Relaxed structures: F-43m ZnSe(110) on Fd-3m ZnGa2O4(110)

2 cells of ZnSe(110) on 1 of ZnGa2O4(110), with [001] along [1-10]; the film is strained by +4.2% and +4.2% in the plane and −2.5% along its normal. The learned potential PET-MAD placed the film on the substrate, for up to three pairs of terminations. DFT then relaxed up to 6 Å on each side of the interface, with the rest of the substrate held and the rest of the film rigid, and the same atoms of each slab alone.

The interface (28 Ga, 56 O, 20 Se and 34 Zn atoms), relaxed in r2SCAN+rVV10:
138
Lattice="5.8848 0 0 0 8.3223 0 0 0 53.76" pbc="T T F"
O 2.953 4.869 6.96
O 2.944 1.288 7.34
Ga 2.947 3.179 7.383
Zn 2.944 6.181 8.354
Ga 1.605 0.915 8.742
Ga 4.281 0.913 8.745
O 1.551 2.928 8.709
O 4.336 2.924 8.715
O 1.428 7.407 8.664
O 4.459 7.407 8.665
Zn 0 3.943 8.967
O 0.002 0.962 9.848
Ga 0.002 7.223 9.921
O 2.943 1.165 10.114
Ga 2.942 3.124 10.195
O 2.942 5.07 10.225
O 0.001 5.299 10.237
Zn 0 2.032 11.559
O 1.576 3.222 11.596
O 4.307 3.221 11.596
Ga 1.485 5.237 11.577
Ga 4.399 5.237 11.577
O 1.31 7.183 11.561
O 4.574 7.184 11.563
Zn 2.942 8.228 11.636
O 2.942 5.106 12.906
O 0 5.296 12.906
Ga 2.942 3.121 13.04
Ga 0 7.282 13.04
O 0 0.945 13.175
O 2.942 1.135 13.175
Ga 1.471 1.04 14.512
Ga 4.414 1.04 14.512
O 1.605 3.026 14.512
O 4.279 3.026 14.512
Zn 0 4.161 14.512
Zn 2.942 6.242 14.512
O 1.337 7.377 14.512
O 4.548 7.377 14.512
O 0 0.945 15.849
O 2.942 1.135 15.849
Ga 2.942 3.121 15.983
Ga 0 7.282 15.983
O 2.942 5.106 16.117
O 0 5.296 16.117
Zn 2.942 0 17.454
Zn 0 2.081 17.454
O 1.605 3.216 17.454
O 4.279 3.216 17.454
Ga 1.471 5.202 17.454
Ga 4.414 5.202 17.454
O 1.337 7.187 17.454
O 4.548 7.187 17.454
O 2.942 5.106 18.791
O 0 5.296 18.791
Ga 2.942 3.121 18.925
Ga 0 7.282 18.925
O 0 0.945 19.06
O 2.942 1.135 19.06
Ga 1.471 1.04 20.396
Ga 4.414 1.04 20.396
O 1.605 3.026 20.396
O 4.279 3.026 20.396
Zn 0 4.161 20.396
Zn 2.942 6.242 20.396
O 1.337 7.377 20.396
O 4.548 7.377 20.396
O 0 0.945 21.733
O 2.942 1.135 21.733
Ga 2.942 3.121 21.868
Ga 0 7.282 21.868
O 2.942 5.106 22.002
O 0 5.296 22.002
Zn 5.881 2.07 23.337
O 1.583 3.226 23.308
O 4.295 3.227 23.29
Ga 1.468 5.219 23.334
Ga 4.417 5.218 23.344
O 1.31 7.173 23.35
O 4.577 7.169 23.334
Zn 2.945 8.229 23.275
Ga 2.937 3.136 24.706
O 2.934 5.091 24.66
O 0.012 5.258 24.745
O 2.929 1.169 24.794
O 0.023 0.998 25.024
Ga 0.014 7.213 24.954
Ga 4.324 0.955 26.089
O 4.321 2.977 26.096
O 4.437 7.439 26.134
Ga 1.592 0.966 26.167
O 1.629 2.943 26.25
O 1.412 7.463 26.221
Zn 0.045 4.033 26.284
Zn 2.918 6.255 26.33
Ga 3.085 3.23 27.534
O 3.045 1.286 27.598
O 2.886 5.001 27.811
Se 5.372 3.333 29.037
Se 5.463 7.45 29.115
Zn 4.005 5.528 29.342
Zn 3.983 0.96 29.396
Se 2.325 1.252 31.13
Zn 0.943 3.361 31.102
Zn 0.896 7.471 31.131
Se 2.349 5.417 31.158
Se 5.294 3.319 33.04
Zn 3.87 1.244 33.075
Zn 3.875 5.399 33.084
Se 5.274 7.486 33.087
Se 2.342 1.24 35.011
Zn 0.922 3.321 35.011
Se 2.342 5.401 35.011
Zn 0.922 7.482 35.011
Zn 3.865 1.241 36.957
Se 5.285 3.321 36.956
Zn 3.865 5.402 36.957
Se 5.285 7.482 36.956
Se 2.342 1.24 38.902
Zn 0.922 3.321 38.903
Se 2.342 5.401 38.902
Zn 0.922 7.482 38.903
Zn 3.865 1.241 40.848
Se 5.285 3.321 40.848
Zn 3.865 5.402 40.848
Se 5.285 7.482 40.848
Se 2.356 1.246 42.801
Zn 0.931 3.328 42.774
Se 2.356 5.407 42.801
Zn 0.931 7.489 42.774
Se 5.284 3.33 44.742
Se 5.284 7.492 44.742
Zn 3.871 1.251 44.796
Zn 3.871 5.412 44.796
Zn 1.346 3.333 46.176
Zn 1.346 7.494 46.176
Se 2.431 1.252 46.765
Se 2.431 5.413 46.765

The strained slab of F-43m ZnSe(110) alone (20 Se and 20 Zn atoms), relaxed in r2SCAN+rVV10:
40
Lattice="5.8848 0 0 0 8.3223 0 0 0 30.72" pbc="T T F"
Se 5.346 3.303 6.525
Se 5.346 7.464 6.525
Zn 4.264 1.223 7.115
Zn 4.262 5.384 7.115
Zn 0.903 3.302 8.493
Se 2.314 5.381 8.55
Zn 0.903 7.463 8.494
Se 2.315 1.22 8.55
Zn 3.849 1.218 10.516
Se 5.274 3.298 10.488
Zn 3.848 5.379 10.515
Se 5.274 7.458 10.489
Se 2.316 1.21 12.441
Zn 0.896 3.292 12.441
Se 2.316 5.372 12.441
Zn 0.896 7.453 12.441
Zn 3.838 1.211 14.387
Se 5.258 3.291 14.386
Zn 3.838 5.372 14.387
Se 5.258 7.452 14.386
Se 2.316 1.21 16.332
Zn 0.896 3.292 16.333
Se 2.316 5.372 16.332
Zn 0.896 7.453 16.333
Zn 3.838 1.211 18.279
Se 5.258 3.291 18.278
Zn 3.838 5.372 18.279
Se 5.258 7.452 18.278
Se 2.33 1.216 20.231
Zn 0.904 3.298 20.204
Se 2.33 5.377 20.231
Zn 0.904 7.459 20.204
Zn 3.844 1.222 22.226
Se 5.257 3.301 22.172
Zn 3.844 5.383 22.226
Se 5.257 7.462 22.172
Zn 1.32 3.303 23.606
Zn 1.32 7.464 23.606
Se 2.404 1.222 24.195
Se 2.404 5.383 24.195
